Relaxed structures from a DFT study of the aqueous cleavage of the Si-N bond of Si(OSi(OH)3)(OH)2-NHSiH3 (a cluster model of nitride with silica on it) by water; 3 further explicit waters

They can include metastable forms and fragments. Learned potentials proposed many of the starting structures.

The reactants' complex (17 H, 1 N, 10 O and 3 Si atoms, singlet), relaxed in B3LYP-D4 in a continuum of water:
31
pbc="F F F"
O -0.305 -0.997 2.46
Si -0.629 0.428 1.738
O 0.683 1.401 1.69
O -1.737 1.262 2.601
O -1.197 0.168 0.23
Si -0.877 -0.393 -1.275
O 0.689 -0.044 -1.656
O -1.021 -2.018 -1.349
N -2.019 0.372 -2.277
Si -3.199 1.557 -1.812
O 1.289 2.443 -0.824
O 2.614 -1.449 -0.291
O 0.564 -2.907 0.725
O 3.052 0.237 1.823
H 0.013 -1.748 1.897
H 1.583 0.971 1.8
H -2.64 0.917 2.655
H 0.956 0.9 -1.48
H -0.485 -2.517 -0.686
H -1.991 0.147 -3.272
H -2.57 2.763 -1.213
H -4.166 1.022 -0.82
H -3.932 1.953 -3.039
H 0.653 3.116 -1.112
H 1.044 2.239 0.108
H 3.332 -1.775 -0.855
H 2 -0.949 -0.885
H 1.437 -2.565 0.41
H 0.709 -3.823 1.007
H 3.163 -0.302 2.621
H 2.986 -0.411 1.079

The products' complex (17 H, 1 N, 10 O and 3 Si atoms, singlet), relaxed in B3LYP-D4 in a continuum of water:
31
pbc="F F F"
O -0.587 -0.94 1.247
Si -0.871 -1.483 -0.273
O -0.299 -3.003 -0.492
O -2.466 -1.476 -0.56
O -0.053 -0.577 -1.349
Si 0.875 0.703 -1.748
O 2.081 0.263 -2.755
O 1.643 1.3 -0.438
N 2.019 -1.05 1.983
Si 2.996 -2.129 1.008
O -0.361 1.821 1.392
O -0.062 1.814 -2.496
O -3.874 0.779 -0.594
O -1.916 2.684 -0.678
H 0.375 -1.024 1.562
H -0.656 -3.715 0.059
H -2.988 -0.624 -0.543
H 1.863 -0.133 -3.611
H 1.068 1.577 0.313
H 2.039 -1.25 2.986
H 4.453 -2.029 1.291
H 2.55 -3.512 1.295
H 2.767 -1.793 -0.414
H -0.583 0.871 1.525
H -0.288 2.214 2.274
H 2.239 -0.058 1.862
H -0.791 2.197 -1.947
H -3.225 1.525 -0.617
H -4.38 0.91 0.223
H -2.155 3.624 -0.664
H -1.413 2.515 0.157

An intermediate (17 H, 1 N, 10 O and 3 Si atoms, singlet), relaxed in B3LYP-D4 in a continuum of water:
31
pbc="F F F"
O -2.784 0.606 -1.27
Si -1.798 -0.413 -0.419
O -1.696 -1.863 -1.247
O -2.304 -0.533 1.072
O -0.255 0.143 -0.555
Si 1.197 0.348 0.177
O 1.245 1.006 1.701
O 2.56 0.012 -0.697
N 1.281 2.164 -0.535
Si 0.694 2.383 -2.236
O 0.666 -3.196 -0.877
O 1.22 -1.376 0.908
O -1.551 1.69 2.456
O -0.65 -1.802 2.607
H -2.557 0.78 -2.196
H -2.495 -2.408 -1.29
H -1.368 -1.317 2.071
H 1.385 0.405 2.448
H 2.242 2.513 -0.436
H 0.725 2.763 0.088
H 1.371 3.588 -2.763
H -0.763 2.591 -2.176
H 1.068 1.195 -3.022
H -0.208 -2.811 -1.131
H 1.211 -3.154 -1.678
H 1.102 -2.119 0.228
H 0.531 -1.566 1.649
H -1.893 0.893 1.971
H -0.589 1.642 2.311
H 2.955 -0.864 -0.587
H -0.544 -1.297 3.428

An intermediate (17 H, 1 N, 10 O and 3 Si atoms, singlet), relaxed in B3LYP-D4 in a continuum of water:
31
pbc="F F F"
O -2.315 -1.273 0.544
Si -0.816 -1.32 1.185
O 0.023 -2.502 0.413
O -0.951 -1.594 2.796
O -0.048 0.093 1.05
Si 1.03 1.062 0.244
O 1.581 0.572 -1.267
O 1.181 2.624 0.817
N -0.532 1.82 -0.783
Si -1.737 2.772 0.152
O -2.133 -0.43 -2.019
O 2.466 0.438 1.012
O 0.25 -1.685 -2.341
O 2.674 -2.261 0.721
H -2.379 -1.003 -0.408
H 3.033 -2.637 1.539
H -1.388 -2.406 3.092
H 2.479 0.208 -1.243
H -1.015 1.057 -1.284
H -0.139 2.41 -1.526
H -1.799 2.279 1.539
H -1.336 4.191 0.096
H -3.053 2.59 -0.504
H -2.811 -0.541 -2.702
H -1.339 -0.942 -2.319
H 2.49 0.541 1.974
H 2.695 -1.277 0.853
H 0.757 -0.882 -2.09
H 0.176 -2.17 -1.493
H 1.946 2.779 1.389
H 1.01 -2.512 0.562

An intermediate (17 H, 1 N, 10 O and 3 Si atoms, singlet), relaxed in B3LYP-D4 in a continuum of water:
31
pbc="F F F"
O -3.042 1.187 0.728
Si -1.908 0.042 0.402
O -2.219 -0.544 -1.086
O -2.11 -1.121 1.532
O -0.424 0.684 0.514
Si 1.183 0.63 0.116
O 2.203 1.225 1.291
O 1.632 -0.027 -1.251
N 1.073 2.476 -0.589
Si 0.361 2.584 -2.24
O 0.373 -3.248 -0.239
O 1.339 -1.147 1.104
O -0.12 -1.143 3.43
O -0.076 -1.577 -2.311
H -3.151 1.904 0.085
H -1.473 -0.952 -1.605
H -1.466 -1.148 2.276
H 2.588 0.564 1.883
H 2.025 2.863 -0.6
H 0.559 3.064 0.079
H 1.42 2.271 -3.215
H -0.104 3.979 -2.425
H -0.783 1.661 -2.325
H 0.149 -2.796 -1.09
H -0.482 -3.494 0.148
H 0.992 -1.94 0.603
H 0.894 -1.171 1.986
H -0.059 -0.349 3.985
H -0.055 -1.893 4.043
H 0.658 -0.937 -1.959
H 0.022 -1.646 -3.271

A reactant or product on its own (6 H, 7 O and 2 Si atoms, singlet), relaxed in B3LYP-D4 in a continuum of water:
15
pbc="F F F"
O -1.557 0.473 2.389
Si -0.546 -0.387 1.442
O -1.241 -1.705 0.764
O 0.661 -0.76 2.476
O -0.027 0.503 0.187
Si 0.542 0.548 -1.333
O -0.601 0.223 -2.45
O 1.672 -0.627 -1.416
O 1.112 2.045 -1.658
H -2.38 0.815 2.008
H -1.608 -2.391 1.341
H 1.4 -1.299 2.157
H -1.3 0.872 -2.62
H 2.145 -0.771 -2.25
H 1.728 2.463 -1.038
